Relaxed structures from a DFT study of interstitial H in amorphous In-Ga oxide (In:Ga = 3:1)

They can include metastable forms and reference structures, such as a clean host or a free molecule. Learned potentials proposed many of the starting structures, and made any amorphous part.

A periodic cell (Ga18HIn54O108, charge +1), relaxed in r2SCAN:
181
Lattice="13.2457 0 0 0 13.2457 0 0 0 13.2457" pbc="T T T"
O 5.608 11.842 0.021
O 9.991 5.003 0.12
In 3.599 8.287 0.056
In 13.068 11.329 0.281
O 1.883 11.366 0.285
O 6.517 1.226 0.371
Ga 7.146 8.455 0.417
O 3.526 0.264 0.479
In 12.026 5.012 0.618
In 12.854 1.718 0.713
O 11.416 10.056 0.75
O 3.454 6.191 0.907
O 6.478 3.811 1.021
O 3.623 3.34 1.054
In 8.1 5.206 1.095
O 11.84 13.136 1.077
In 9.704 0.413 1.272
O 9.054 2.454 1.411
O 0.993 5.12 1.47
In 12.211 8.225 1.726
In 5.304 13.146 1.673
In 9.333 10.143 1.818
O 8.536 12.085 1.848
O 1.025 8.505 1.879
O 1.169 1.215 1.974
Ga 7.239 2.336 1.985
O 12.189 3.349 2.007
O 3.919 8.818 2.034
In 2.143 12.577 1.961
In 4.812 4.948 2.051
O 7.388 9.076 2.106
O 11.812 6.232 2.334
O 6.608 6.071 2.46
In 2.067 6.83 2.548
O 0.292 11.51 2.501
In 2.872 2.316 2.667
O 10.306 8.437 2.792
O 6.666 0.876 3.049
O 9.36 4.965 2.951
O 5.641 11.557 3.015
Ga 0.203 4.372 3.147
Ga 4.471 10.167 3.087
O 3.608 0.449 3.188
In 10.375 3.038 3.23
In 11.947 12.657 3.225
O 10.39 0.896 3.331
Ga 10.3 6.55 3.408
O 10.605 11.075 3.514
O 2.909 11.15 3.515
O 4.398 3.442 3.641
O 3.656 5.983 3.642
In 1.123 9.915 3.649
O 7.239 3.288 3.696
In 7.545 12.184 3.714
O 1.605 3.269 3.981
In 7.004 8.427 3.992
O 0.883 5.853 4.058
O 12.621 8.722 4.055
In 7.524 5.275 4.197
O 8.653 7.153 4.346
Ga 10.983 9.486 4.302
O 12.331 3.547 4.446
O 7.912 10.261 4.582
In 5.713 2.215 4.711
O 5.104 9.306 4.676
O 2.075 8.418 4.816
O 12.566 0.361 4.97
In 3.028 4.433 5.131
In 3.959 7.47 5.091
In 3.391 12.659 5.053
O 11.098 6.307 5.157
O 6.048 6.808 5.226
O 9.862 2.938 5.318
In 0.456 2.139 5.436
In 0.054 7.122 5.416
O 5.264 0.29 5.511
O 0.859 10.938 5.595
O 8.521 12.84 5.574
In 10.451 0.872 5.878
O 10.333 9.231 5.982
O 1.993 0.699 6.066
In 11.499 4.316 6.113
O 4.405 3.245 6.317
O 8.137 5.332 6.289
In 9.518 7.253 6.277
O 2.821 6.088 6.359
In 8.796 10.734 6.384
O 6.832 2.404 6.584
O 3.438 11.226 6.632
In 0.052 12.487 6.642
In 1.961 9.534 6.746
In 6.87 0.191 6.796
O 1.64 3.42 6.783
In 5.196 10.059 6.793
O 12.123 2.136 6.906
Ga 6.776 6.482 6.919
O 11.16 12.328 6.933
O 12.952 5.635 7.041
O 0.239 8.415 7.007
In 8.674 3.36 7.05
O 3.915 8.44 7.083
O 7.697 8.02 7.346
O 6.81 11.209 7.27
In 3.123 1.979 7.483
Ga 5.822 3.639 7.719
O 9.418 1.471 7.752
O 5.538 5.524 7.829
O 10.459 4.271 7.907
Ga 1.063 4.754 7.951
In 3.746 6.585 8.162
O 10.338 7.367 8.203
In 11.95 8.694 8.292
O 4.095 0.411 8.445
O 9.363 10.438 8.371
Ga 10.713 11.669 8.608
O 0.907 12.498 8.553
In 3.046 11.929 8.687
O 6.831 0.219 8.818
In 11.188 2.33 8.79
O 7.494 3.837 8.75
O 4.738 2.836 8.95
H 1.121 2.559 9.037
O 4.716 10.492 9.003
O 12.132 10.566 9.049
O 2.489 5.203 9.057
In 11.552 5.713 9.061
O 2.118 9.807 9.057
O 13.061 4.201 9.274
In 8.652 8.4 9.268
O 1.943 2.181 9.393
In 6.502 11.459 9.542
O 12.715 7.332 9.698
O 10.364 13.087 9.728
In 8.511 0.993 9.828
Ga 5.178 1.128 9.878
O 4.433 7.571 9.882
Ga 3.721 9.257 10.012
Ga 8.44 4.6 10.138
O 12.47 1.741 10.248
O 9.614 2.716 10.245
O 7.808 6.545 10.159
In 0.592 10.808 10.245
In 0.849 0.515 10.431
In 3.6 3.976 10.355
O 7.433 9.743 10.351
O 10.17 5.291 10.551
O 2.249 12.188 10.713
O 5.102 12.69 10.829
O 10.02 8.522 10.939
O 6.78 1.524 10.986
In 5.992 6.748 11.135
In 0.135 3.495 11.23
O 7.83 12.297 11.203
O 4.303 2.168 11.372
O 5.186 4.867 11.392
Ga 10.953 12.848 11.469
In 0.128 7.463 11.623
Ga 8.534 10.614 11.588
O 12.759 12.379 11.584
O 3.513 9.751 11.75
O 10.33 11.089 11.68
O 13.045 9.612 11.781
O 2.187 4.032 11.918
O 7.968 4.079 11.9
In 9.748 6.715 12.004
Ga 11.156 9.438 12.146
O 13.231 5.426 12.2
Ga 6.462 13.152 12.185
O 0.978 1.632 12.287
In 9.802 3.02 12.346
In 6.128 3.104 12.264
O 2.034 7.207 12.319
In 3.652 11.796 12.312
O 9.942 0.807 12.455
O 11.876 3.089 12.681
O 5.628 8.043 12.722
In 2.897 2.079 12.86
O 11.581 7.609 12.92
Ga 1.988 5.468 13.098
O 8.019 6.9 13.148
O 8.486 9.672 13.139

A periodic cell (Ga18HIn54O108, charge +1), relaxed in HSE06:
181
Lattice="13.2457 0 0 0 13.2457 0 0 0 13.2457" pbc="T T T"
O 5.576 11.85 0.014
O 10.003 4.964 0.104
In 3.625 8.27 0.057
O 1.853 11.4 0.284
In 13.052 11.354 0.293
O 6.504 1.216 0.351
Ga 7.164 8.424 0.427
O 3.516 0.266 0.482
In 12.026 4.992 0.634
In 12.866 1.72 0.716
O 11.433 10.055 0.733
O 3.45 6.184 0.916
O 6.484 3.793 1.001
O 3.605 3.334 1.073
In 8.11 5.175 1.089
O 11.859 13.148 1.096
In 9.723 0.415 1.291
O 9.05 2.435 1.439
O 0.996 5.109 1.488
In 12.206 8.231 1.72
In 5.294 13.15 1.659
In 9.324 10.143 1.814
O 1.008 8.49 1.916
O 8.56 12.091 1.869
O 1.178 1.227 1.967
Ga 7.234 2.332 1.985
O 12.192 3.347 2.018
O 3.922 8.857 2.003
In 2.135 12.584 1.967
In 4.805 4.938 2.053
O 7.398 9.051 2.115
O 11.784 6.252 2.303
O 6.606 6.021 2.446
In 2.047 6.811 2.549
O 0.298 11.518 2.52
In 2.868 2.314 2.683
O 10.31 8.451 2.784
O 9.367 4.959 2.945
O 6.647 0.877 3.035
O 5.636 11.567 2.997
Ga 4.462 10.182 3.085
O 3.591 0.449 3.188
In 10.381 3.032 3.236
Ga 0.216 4.358 3.163
In 11.957 12.662 3.244
O 10.418 0.901 3.335
Ga 10.296 6.556 3.402
O 10.626 11.078 3.489
O 2.902 11.161 3.526
O 4.396 3.44 3.649
O 3.644 5.988 3.638
O 7.224 3.29 3.695
In 1.117 9.916 3.662
In 7.529 12.193 3.705
O 1.617 3.272 4.004
In 7.011 8.445 4.006
O 0.853 5.867 4.054
O 12.615 8.73 4.078
In 7.536 5.276 4.177
O 8.655 7.154 4.341
Ga 10.978 9.496 4.29
O 12.341 3.54 4.455
O 7.887 10.281 4.574
In 5.719 2.224 4.718
O 5.095 9.315 4.669
O 2.079 8.433 4.825
O 12.584 0.367 4.983
In 3.053 4.427 5.138
In 3.959 7.479 5.077
In 3.391 12.676 5.053
O 11.091 6.306 5.154
O 6.056 6.839 5.215
O 9.874 2.93 5.319
In 0.036 7.125 5.415
O 5.263 0.304 5.507
In 0.464 2.146 5.458
O 0.841 10.925 5.616
O 8.503 12.833 5.575
In 10.47 0.885 5.896
O 10.284 9.246 5.944
O 2.003 0.708 6.071
In 11.508 4.317 6.11
O 4.41 3.233 6.323
O 8.132 5.314 6.256
O 2.872 6.085 6.338
In 9.532 7.271 6.269
In 8.755 10.729 6.376
O 6.837 2.403 6.593
O 3.417 11.245 6.634
In 0.062 12.485 6.647
In 1.953 9.53 6.743
In 6.86 0.184 6.788
O 1.648 3.418 6.8
In 5.154 10.075 6.786
O 12.127 2.157 6.909
Ga 6.791 6.471 6.892
In 8.679 3.363 7.043
O 12.961 5.622 7.034
O 0.25 8.393 7.016
O 11.187 12.367 6.95
O 3.902 8.449 7.079
O 6.776 11.193 7.256
O 7.736 7.978 7.355
In 3.126 1.984 7.49
O 9.432 1.487 7.749
Ga 5.828 3.638 7.725
O 5.548 5.526 7.808
O 10.469 4.273 7.895
Ga 1.058 4.745 7.967
In 3.759 6.58 8.142
O 10.37 7.386 8.191
In 12.002 8.669 8.336
O 9.352 10.451 8.341
O 4.086 0.417 8.453
Ga 10.707 11.664 8.592
O 0.904 12.501 8.559
O 7.51 3.859 8.739
In 3.034 11.941 8.691
O 6.851 0.193 8.801
In 11.189 2.334 8.787
H 1.121 2.534 9.047
O 4.741 2.839 8.955
O 2.513 5.196 9.037
O 4.697 10.508 9.008
O 12.123 10.555 9.043
In 11.538 5.706 9.06
O 2.104 9.823 9.062
O 13.066 4.234 9.302
In 8.666 8.395 9.268
O 1.947 2.168 9.394
In 6.492 11.457 9.539
O 12.715 7.297 9.726
O 10.342 13.066 9.732
In 8.507 0.996 9.805
Ga 5.167 1.129 9.883
O 4.406 7.582 9.864
Ga 3.702 9.273 10.011
Ga 8.404 4.646 10.143
O 12.505 1.766 10.215
O 9.636 2.683 10.243
O 7.771 6.56 10.164
In 0.577 10.826 10.239
O 7.448 9.753 10.322
In 0.845 0.518 10.447
In 3.601 3.976 10.357
O 10.137 5.315 10.532
O 2.236 12.187 10.717
O 5.093 12.693 10.824
O 10.009 8.507 10.949
O 6.775 1.52 10.958
In 5.948 6.751 11.096
In 0.144 3.501 11.239
O 7.809 12.286 11.21
O 4.307 2.181 11.382
O 5.199 4.859 11.362
Ga 10.926 12.831 11.469
In 0.137 7.456 11.638
Ga 8.517 10.609 11.591
O 12.739 12.383 11.585
O 13.042 9.601 11.742
O 10.314 11.075 11.683
O 3.539 9.743 11.761
O 2.193 4.041 11.916
O 7.979 4.056 11.884
In 9.78 6.708 12.026
Ga 11.167 9.437 12.13
In 6.143 3.094 12.247
O 13.237 5.421 12.234
Ga 6.446 13.145 12.178
O 0.991 1.643 12.289
In 9.822 3.007 12.318
O 2.031 7.21 12.347
In 3.634 11.791 12.317
O 9.962 0.802 12.482
O 11.891 3.076 12.683
O 5.652 7.988 12.728
In 2.907 2.082 12.868
O 11.593 7.617 12.911
Ga 1.982 5.464 13.11
O 8.459 9.685 13.149
O 8.1 6.9 13.21

A periodic cell (Ga18HIn54O108, charge -1), relaxed in r2SCAN:
181
Lattice="13.2457 0 0 0 13.2457 0 0 0 13.2457" pbc="T T T"
O 5.6 11.842 0.023
O 10.034 4.974 0.103
In 3.649 8.257 0.077
O 6.545 1.197 0.348
O 1.895 11.323 0.349
In 13.08 11.36 0.261
Ga 7.185 8.44 0.434
O 3.505 0.252 0.533
In 12.083 5.012 0.544
In 12.869 1.71 0.681
O 11.478 10.03 0.756
O 3.455 6.174 0.896
O 6.47 3.788 0.987
O 3.627 3.296 1.121
In 8.115 5.159 1.067
O 11.866 13.12 1.072
In 9.721 0.41 1.216
O 9.041 2.451 1.396
O 0.985 5.153 1.448
In 12.258 8.202 1.727
In 5.282 13.151 1.666
In 9.36 10.152 1.809
O 8.544 12.098 1.833
O 12.195 3.346 1.944
O 1.062 8.51 1.921
O 1.125 1.193 2.019
Ga 7.224 2.327 1.968
In 2.124 12.561 2.01
In 4.8 4.914 2.061
O 3.966 8.795 2.054
O 7.41 9.082 2.125
O 11.828 6.195 2.308
O 6.593 6.033 2.414
In 2.076 6.812 2.544
O 0.287 11.512 2.561
In 2.831 2.29 2.719
O 10.333 8.407 2.765
O 9.354 4.957 2.927
O 6.578 0.906 3.019
O 5.644 11.544 2.979
Ga 0.155 4.428 3.122
Ga 4.478 10.16 3.109
In 10.387 3.038 3.2
O 3.539 0.419 3.251
O 10.387 0.889 3.27
In 11.941 12.663 3.255
Ga 10.313 6.53 3.385
O 10.613 11.042 3.48
O 2.915 11.114 3.55
O 3.649 5.978 3.646
O 7.196 3.292 3.677
O 4.361 3.429 3.694
In 1.119 9.922 3.713
In 7.519 12.2 3.687
O 1.554 3.303 3.975
In 7.03 8.466 4.025
O 0.855 5.895 4.055
O 12.639 8.72 4.073
In 7.503 5.277 4.163
O 8.647 7.14 4.314
Ga 10.983 9.451 4.282
O 12.267 3.591 4.374
O 7.926 10.297 4.626
In 5.698 2.195 4.727
O 5.123 9.312 4.7
O 2.07 8.456 4.913
O 12.422 0.368 5.063
O 11.095 6.295 5.137
In 3.954 7.477 5.101
In 3.313 12.624 5.126
In 3.016 4.404 5.176
O 6.039 6.809 5.195
O 9.829 2.912 5.279
In 0.396 2.159 5.402
O 8.284 13.108 5.403
O 5.184 0.277 5.502
In 0.097 7.133 5.491
O 0.938 11.047 5.659
In 10.27 0.814 5.795
O 10.338 9.12 5.941
O 1.917 0.711 6.095
In 11.495 4.336 6.101
O 8.093 5.325 6.26
O 2.837 6.099 6.335
In 9.485 7.179 6.261
O 4.361 3.2 6.384
In 8.876 10.687 6.427
O 6.821 2.41 6.59
O 1.64 3.423 6.744
O 3.518 11.195 6.698
O 10.435 12.082 6.662
In 6.762 0.161 6.794
In 1.954 9.566 6.838
In 5.264 10.002 6.841
In 0.158 12.586 6.761
O 12.18 2.409 6.88
Ga 6.731 6.474 6.901
In 8.681 3.361 7.034
O 0.16 8.502 7.027
O 12.976 5.621 7.077
O 3.947 8.409 7.119
O 7.646 8.011 7.334
O 6.901 11.165 7.316
In 3.022 1.988 7.618
O 9.514 1.518 7.747
Ga 5.814 3.623 7.715
O 5.507 5.509 7.819
O 10.402 4.36 7.875
H 12.15 13.217 7.87
Ga 0.986 4.582 8.023
In 3.69 6.541 8.175
O 10.283 7.333 8.179
In 11.756 8.85 8.221
O 4.194 0.425 8.406
O 9.678 10.159 8.397
Ga 10.782 11.749 8.455
O 1.21 12.5 8.605
O 7.513 3.848 8.743
O 6.9 0.201 8.805
In 11.299 2.414 8.764
O 12.296 10.733 8.849
In 3.233 11.914 8.796
O 4.821 2.824 9.005
In 11.542 5.785 9.024
O 2.409 5.185 9.076
O 2.173 9.772 9.111
O 4.807 10.427 9.053
O 12.906 4.169 9.299
In 8.658 8.358 9.271
O 2.034 2.328 9.538
In 6.571 11.462 9.586
O 12.598 7.471 9.667
O 10.268 12.987 9.708
In 8.57 1.044 9.762
Ga 5.242 1.129 9.88
O 4.411 7.518 9.898
Ga 8.477 4.615 10.117
Ga 3.751 9.217 10.051
O 9.671 2.765 10.21
O 7.789 6.542 10.167
In 0.64 10.878 10.218
In 1.003 0.61 10.325
O 12.424 1.599 10.274
In 3.526 3.852 10.33
O 7.511 9.752 10.337
O 10.178 5.348 10.542
O 2.334 12.192 10.797
O 5.15 12.677 10.806
O 6.856 1.51 10.966
O 9.998 8.567 11.011
In 5.957 6.676 11.117
In 0.232 3.414 11.158
O 7.863 12.259 11.246
O 4.375 2.108 11.432
O 5.14 4.812 11.36
Ga 11.055 12.901 11.38
In 0.165 7.477 11.535
Ga 8.641 10.591 11.578
O 12.841 12.389 11.557
O 13.086 9.628 11.728
O 10.415 11.128 11.743
O 3.601 9.726 11.79
O 7.994 4.092 11.887
O 2.222 4.007 11.979
In 9.804 6.73 12.034
O 0.057 5.428 12.122
Ga 11.225 9.45 12.145
In 6.16 3.093 12.223
Ga 6.502 13.131 12.186
O 1.02 1.598 12.297
In 9.862 3.033 12.302
O 2.054 7.239 12.306
O 10.027 0.836 12.417
In 3.662 11.776 12.365
O 11.947 3.106 12.616
O 5.68 7.964 12.739
In 2.932 2.07 12.883
O 11.66 7.591 12.91
Ga 1.976 5.492 13.062
O 8.13 6.917 13.233
O 8.486 9.697 13.157

A periodic cell (Ga18HIn54O108, charge -1), relaxed in HSE06:
181
Lattice="13.2457 0 0 0 13.2457 0 0 0 13.2457" pbc="T T T"
O 8.178 6.897 0.028
O 5.559 11.843 0.01
O 10.045 4.939 0.085
In 3.666 8.245 0.076
O 6.544 1.178 0.317
In 13.058 11.391 0.27
O 1.858 11.363 0.353
O 3.497 0.259 0.54
Ga 7.195 8.396 0.457
In 12.081 4.987 0.57
In 12.883 1.71 0.68
O 11.492 10.037 0.744
O 3.446 6.171 0.903
O 6.482 3.766 0.964
O 3.617 3.295 1.134
In 8.129 5.122 1.061
O 11.876 13.137 1.097
In 9.728 0.415 1.24
O 9.038 2.432 1.435
O 0.99 5.133 1.469
In 5.277 13.154 1.639
In 12.253 8.215 1.722
In 9.35 10.149 1.809
O 8.562 12.098 1.851
O 1.139 1.213 2.004
Ga 7.22 2.328 1.974
O 12.199 3.338 1.958
O 1.045 8.497 1.957
O 3.967 8.834 2.023
In 2.112 12.574 2.019
In 4.791 4.909 2.06
O 7.417 9.054 2.143
O 11.802 6.224 2.272
O 6.592 5.984 2.395
In 2.055 6.794 2.546
O 0.292 11.531 2.592
In 2.837 2.291 2.729
O 10.337 8.424 2.76
O 9.363 4.951 2.92
O 6.541 0.917 2.994
O 5.636 11.556 2.962
Ga 0.181 4.402 3.14
Ga 4.468 10.174 3.106
In 10.399 3.03 3.214
O 3.509 0.42 3.259
O 10.397 0.885 3.281
In 11.944 12.667 3.279
Ga 10.311 6.535 3.377
O 10.627 11.044 3.466
O 3.64 5.99 3.639
O 2.907 11.123 3.564
O 7.191 3.297 3.682
O 4.366 3.431 3.699
In 1.113 9.927 3.729
In 7.5 12.203 3.675
O 1.573 3.299 3.995
In 7.515 5.282 4.14
O 0.827 5.904 4.051
In 7.043 8.488 4.052
O 12.635 8.735 4.093
O 8.651 7.139 4.308
Ga 10.978 9.46 4.276
O 12.283 3.577 4.381
O 7.912 10.319 4.636
In 5.713 2.205 4.735
O 5.115 9.323 4.695
O 2.066 8.466 4.929
O 12.397 0.383 5.089
O 11.097 6.286 5.127
In 3.952 7.49 5.089
In 3.313 12.643 5.125
In 3.05 4.396 5.184
O 6.05 6.84 5.185
O 9.865 2.892 5.287
O 8.227 13.18 5.348
In 0.411 2.163 5.425
O 5.171 0.3 5.511
In 0.084 7.144 5.485
O 0.906 11.036 5.685
In 10.209 0.78 5.763
O 10.307 9.11 5.913
O 1.912 0.709 6.104
In 11.534 4.341 6.104
O 8.099 5.313 6.227
O 2.903 6.094 6.319
In 9.507 7.166 6.255
O 4.389 3.193 6.385
In 8.844 10.615 6.457
O 6.842 2.411 6.597
O 1.688 3.434 6.747
O 3.486 11.218 6.7
O 10.317 12.084 6.682
In 6.754 0.151 6.781
In 1.935 9.567 6.843
In 5.212 10.029 6.835
In 0.167 12.597 6.765
O 12.283 2.492 6.934
Ga 6.752 6.467 6.873
In 8.704 3.367 7.018
O 0.158 8.489 7.039
O 13.004 5.625 7.066
O 3.931 8.425 7.117
O 7.699 7.972 7.331
O 6.871 11.141 7.295
In 3.047 2 7.619
O 9.548 1.534 7.728
Ga 5.838 3.622 7.72
O 5.534 5.512 7.804
H 12.11 13.194 7.826
O 10.423 4.367 7.857
Ga 1.002 4.581 8.022
In 3.721 6.54 8.16
O 10.314 7.334 8.17
In 11.789 8.831 8.265
O 4.188 0.428 8.414
O 9.675 10.127 8.401
Ga 10.747 11.732 8.45
O 1.19 12.517 8.624
In 11.314 2.417 8.749
O 7.546 3.859 8.727
O 6.934 0.162 8.779
In 3.211 11.93 8.801
O 12.272 10.73 8.854
O 4.841 2.825 9.007
In 11.542 5.779 9.026
O 2.452 5.179 9.05
O 2.157 9.803 9.114
O 4.783 10.451 9.054
O 12.944 4.227 9.328
In 8.671 8.333 9.276
O 2.074 2.322 9.531
In 6.561 11.455 9.585
In 8.572 1.064 9.71
O 12.595 7.45 9.696
O 10.252 12.977 9.712
Ga 5.233 1.13 9.884
O 4.395 7.536 9.885
Ga 3.732 9.235 10.048
Ga 8.453 4.651 10.119
O 12.476 1.657 10.243
O 9.705 2.739 10.195
O 7.753 6.542 10.165
In 0.614 10.91 10.217
In 1.013 0.637 10.325
In 3.534 3.849 10.328
O 7.508 9.738 10.305
O 10.154 5.371 10.527
O 2.316 12.203 10.803
O 5.144 12.682 10.795
O 6.862 1.5 10.926
O 9.977 8.547 11.029
In 5.923 6.677 11.095
In 0.236 3.432 11.17
O 5.161 4.8 11.335
O 7.832 12.215 11.257
O 4.384 2.117 11.442
Ga 10.999 12.856 11.396
In 0.168 7.478 11.552
Ga 8.605 10.552 11.584
O 12.798 12.396 11.567
O 13.075 9.626 11.692
O 10.377 11.098 11.746
O 3.609 9.721 11.798
O 8.013 4.057 11.868
O 2.226 4.02 11.972
In 9.83 6.718 12.057
Ga 11.227 9.445 12.136
In 6.182 3.074 12.203
O 0.056 5.434 12.167
Ga 6.487 13.114 12.172
O 1.036 1.614 12.297
In 9.888 3.017 12.264
O 2.046 7.243 12.33
O 10.034 0.828 12.445
In 3.632 11.773 12.371
O 11.96 3.094 12.624
O 5.694 7.92 12.748
In 2.942 2.079 12.887
O 11.664 7.609 12.902
Ga 1.967 5.491 13.072
O 8.461 9.683 13.174

A periodic cell (Ga18HIn54O108, charge +1), relaxed in r2SCAN:
181
Lattice="13.2457 0 0 0 13.2457 0 0 0 13.2457" pbc="T T T"
In 3.613 8.274 0.048
O 5.587 11.838 0.02
O 10.012 4.985 0.083
O 1.896 11.346 0.308
In 13.084 11.341 0.262
O 6.519 1.214 0.381
Ga 7.172 8.457 0.367
O 3.508 0.263 0.493
In 12.051 5.008 0.615
In 12.876 1.741 0.738
O 11.434 10.078 0.728
O 3.439 6.176 0.89
O 6.498 3.809 1.01
O 3.686 3.319 1.055
In 8.112 5.204 1.064
O 11.82 13.183 1.093
In 9.689 0.388 1.2
O 9.066 2.425 1.386
O 0.976 5.089 1.455
In 12.215 8.256 1.708
In 5.285 13.144 1.671
In 9.325 10.152 1.805
O 8.517 12.085 1.827
O 1.024 8.523 1.892
O 1.157 1.229 2.039
Ga 7.24 2.317 1.958
In 4.813 4.958 2.041
O 3.914 8.784 2.034
In 2.136 12.583 1.971
O 12.159 3.362 2.078
O 7.377 9.081 2.064
O 11.768 6.277 2.274
O 6.609 6.069 2.444
In 2.053 6.823 2.52
O 0.28 11.539 2.504
In 2.928 2.309 2.663
O 10.306 8.484 2.783
O 9.361 4.976 2.924
O 6.658 0.869 3.037
O 5.615 11.53 2.978
Ga 4.443 10.148 3.078
O 3.61 0.434 3.192
In 10.308 3.017 3.192
Ga 0.23 4.349 3.168
In 11.946 12.691 3.228
O 10.303 0.862 3.365
Ga 10.274 6.594 3.354
O 2.895 11.141 3.518
O 10.6 11.113 3.519
O 3.636 5.974 3.625
O 7.317 3.253 3.692
O 4.463 3.441 3.651
In 1.099 9.943 3.673
In 7.495 12.159 3.691
O 1.678 3.304 3.948
In 6.971 8.406 3.938
O 0.818 5.894 4.011
O 12.617 8.752 4.069
In 7.522 5.263 4.176
O 8.635 7.157 4.306
Ga 10.985 9.521 4.301
O 12.445 3.506 4.559
O 7.881 10.24 4.555
In 5.762 2.186 4.707
O 5.088 9.284 4.662
O 2.047 8.442 4.851
O 12.473 0.455 5
O 11.087 6.391 5.109
In 3.941 7.467 5.079
In 3.388 12.645 5.063
In 3.102 4.401 5.155
O 6.044 6.779 5.205
O 9.97 2.948 5.296
O 5.294 0.236 5.44
In 0.56 2.115 5.379
In 0.137 7.165 5.437
O 0.848 11.023 5.612
O 8.423 12.809 5.558
In 10.274 0.733 5.69
In 11.467 4.508 5.99
O 10.299 9.247 5.961
O 2.036 0.705 6.059
In 9.478 7.298 6.244
O 4.429 3.182 6.343
O 8.166 5.319 6.266
O 2.839 6.081 6.315
In 8.753 10.713 6.368
O 6.88 2.361 6.58
O 3.454 11.213 6.637
O 1.663 3.424 6.741
In 13.237 12.562 6.688
In 6.775 0.147 6.834
In 1.936 9.589 6.768
In 5.186 10.008 6.802
O 11.087 12.265 6.847
Ga 6.769 6.446 6.899
In 8.732 3.321 7.029
O 12.974 5.63 7.047
O 0.223 8.454 7.028
O 3.887 8.42 7.083
O 7.665 8.004 7.337
O 6.784 11.18 7.271
O 12.771 1.665 7.369
O 9.603 1.459 7.61
In 3.093 1.981 7.584
Ga 5.851 3.61 7.708
O 10.581 4.154 7.823
O 5.522 5.498 7.806
H 0.256 1.902 7.967
Ga 1.015 4.628 7.999
In 3.709 6.548 8.147
O 10.319 7.34 8.17
In 11.929 8.682 8.324
O 4.211 0.371 8.375
O 9.335 10.407 8.356
Ga 10.683 11.645 8.55
O 0.95 12.493 8.561
O 7.537 3.867 8.691
In 3.093 11.932 8.696
O 6.94 0.179 8.839
In 11.194 2.247 8.82
O 4.822 2.796 8.968
O 2.442 5.182 9.047
In 11.529 5.677 9.027
O 4.725 10.459 9.007
O 12.129 10.585 9.005
O 2.111 9.825 9.062
O 12.962 4.127 9.276
In 8.63 8.386 9.261
O 2.022 2.253 9.454
In 6.508 11.432 9.55
O 12.679 7.293 9.692
O 10.38 13.068 9.675
Ga 5.204 1.108 9.884
O 4.379 7.553 9.863
In 8.536 0.904 9.979
Ga 3.695 9.247 10.008
Ga 8.373 4.649 10.126
O 7.744 6.552 10.145
O 9.6 2.677 10.204
In 0.586 10.879 10.219
In 3.504 3.837 10.298
In 0.974 0.622 10.361
O 12.397 1.622 10.356
O 7.46 9.754 10.366
O 10.12 5.29 10.505
O 2.294 12.213 10.709
O 5.127 12.662 10.81
O 10.033 8.535 10.905
O 6.782 1.508 11.011
In 5.903 6.698 11.093
In 0.17 3.444 11.199
O 7.849 12.305 11.237
O 5.12 4.812 11.325
O 4.328 2.112 11.398
Ga 11.074 12.918 11.397
In 0.136 7.465 11.595
Ga 8.598 10.631 11.568
O 10.387 11.133 11.647
O 12.839 12.385 11.589
O 13.063 9.615 11.727
O 3.538 9.739 11.753
O 2.187 4.009 11.943
O 7.954 4.076 11.875
In 9.797 6.724 11.991
Ga 11.184 9.465 12.11
O 13.243 5.42 12.172
Ga 6.45 13.139 12.198
O 0.987 1.616 12.32
In 9.835 3.045 12.288
In 6.102 3.112 12.252
O 2.034 7.215 12.313
In 3.642 11.789 12.314
O 9.957 0.814 12.379
O 11.907 3.101 12.701
O 5.644 7.985 12.711
In 2.906 2.08 12.864
O 11.596 7.636 12.889
Ga 1.967 5.468 13.07
O 8.517 9.687 13.116
O 8.103 6.923 13.17
